Relaxed surfaces of Sb2PTe3I3 (P31m)

Miller indices refer to the conventional cell with roughly a = 7.2 Å, c = 6.8 Å. A slab's termination, or an adsorbate's site, needn't be the most stable one. Unless it was free, the lattice is the bulk crystal's, which may come from another functional.

A (0001) slab (6 I, 2 P, 4 Sb and 6 Te atoms), relaxed in r2SCAN+rVV10 with the first 7 atoms held:
18
Lattice="7.2131 0 0 -3.6065 6.2467 0 0 0 24.926" pbc="T T F"
I 2.398 0 10.839
I -1.199 2.077 10.839
I 2.407 4.17 10.839
Te 4.984 0 14.087
Te 1.114 1.93 14.087
Te -2.492 4.316 14.087
P 0 0 15.381
Te 4.992 0 7.16
Te 1.11 1.923 7.16
Te -2.496 4.323 7.16
P 0 0 8.444
Sb 3.607 2.082 8.933
Sb 0 4.164 8.933
Sb 3.607 2.082 15.878
Sb 0 4.164 15.878
I 2.398 0 17.774
I -1.199 2.076 17.774
I 2.408 4.17 17.774

A (10-10) slab (9 I, 3 P, 6 Sb and 9 Te atoms), relaxed in r2SCAN+rVV10 with the first 9 atoms held:
27
Lattice="7.2131 0 0 0 6.947 0 0 0 30.9379" pbc="T T F"
Sb 0 0.033 13.387
I 2.407 1.969 13.392
Te 4.721 5.217 13.539
I 6.005 1.969 15.469
Te 1.378 5.217 15.469
P 3.607 6.511 15.469
Te 4.721 5.217 17.399
I 2.407 1.969 17.546
Sb 0 0.033 17.551
I 6.04 1.704 7.049
Sb 3.709 6.79 7.292
Te 1.19 5.081 7.459
I 2.485 1.787 8.925
P 0.062 6.411 9.19
Te 4.998 5.146 9.279
I 6.014 1.961 11.285
Te 1.104 5.182 11.259
Sb 3.603 6.911 11.359
Sb 3.603 6.911 19.579
I 6.014 1.961 19.653
Te 1.104 5.182 19.679
Te 4.998 5.146 21.659
P 0.062 6.411 21.748
I 2.485 1.787 22.013
Te 1.19 5.081 23.479
Sb 3.709 6.79 23.645
I 6.04 1.704 23.889

A (10-12) slab (12 I, 4 P, 8 Sb and 12 Te atoms), relaxed in r2SCAN+rVV10 with the first 16 atoms held:
36
Lattice="7.2131 0 0 0 14.295 0 0 0 28.7178" pbc="T T F"
Sb 3.607 12.491 11.79
Te 1.378 7.995 12.273
I 2.398 0.957 12.471
Sb 0 10.671 12.802
Te 4.721 6.308 13.211
P 3.607 8.624 13.405
I 6.014 13.437 13.48
Te 1.114 4.222 14.371
I 2.407 11.607 14.497
Sb 0 7.032 14.826
Te 4.984 2.535 15.309
I 6.005 9.792 15.506
Sb 3.607 5.212 15.838
Te 1.114 0.848 16.247
P 0 3.164 16.44
I 2.407 7.977 16.516
Te 4.585 2.642 7.103
Te 1.074 0.755 8.286
Sb 6.882 3.307 8.425
Te 4.964 13.365 9.244
Sb 3.463 1.897 9.696
Te 1.125 11.756 10.155
I 2.435 4.592 10.259
P 7.144 13.991 10.376
I 6.125 2.928 11.142
Te 4.71 9.675 11.337
Te 4.653 13.078 17.416
I 6.012 6.155 17.494
Sb 3.581 1.599 17.761
Te 1.258 11.433 18.208
I 2.394 4.295 18.512
Sb 6.999 13.816 19.03
P 3.244 12.255 19.386
I 6.021 2.452 19.558
I 2.57 0.218 20.569
I 6.079 12.774 21.484

A (10-11) slab (9 I, 3 P, 6 Sb and 9 Te atoms), relaxed in r2SCAN+rVV10 with the first 15 atoms held:
27
Lattice="7.2131 0 0 3.6065 9.3425 0 0 0 30.5793" pbc="T T F"
Te 8.327 5.17 11.785
I 6.014 0.076 12.593
Sb 3.607 6.583 12.851
Te 4.984 3.879 13.22
P 7.213 4.842 14.086
I 6.014 8.019 14.149
Te 1.114 2.589 14.656
I 9.611 6.63 15.694
Sb 3.607 3.798 15.947
Te 4.721 0.993 16.43
I 6.014 5.241 17.238
Sb 7.213 2.406 17.496
Te 4.984 9.045 17.865
P 3.607 0.665 18.731
I 2.407 3.842 18.794
Te 4.67 9.235 7.19
I 1.896 4.095 7.733
Sb 3.099 1.586 8.16
Te 8.578 7.952 8.588
P 3.589 8.792 9.415
Te 4.759 6.599 10.046
I 2.392 1.558 10.866
Sb 7.259 7.856 11.265
Te 8.219 7.792 19.344
I 6.112 2.238 20.568
Sb 10.348 8.858 20.872
I 9.162 8.602 23.376
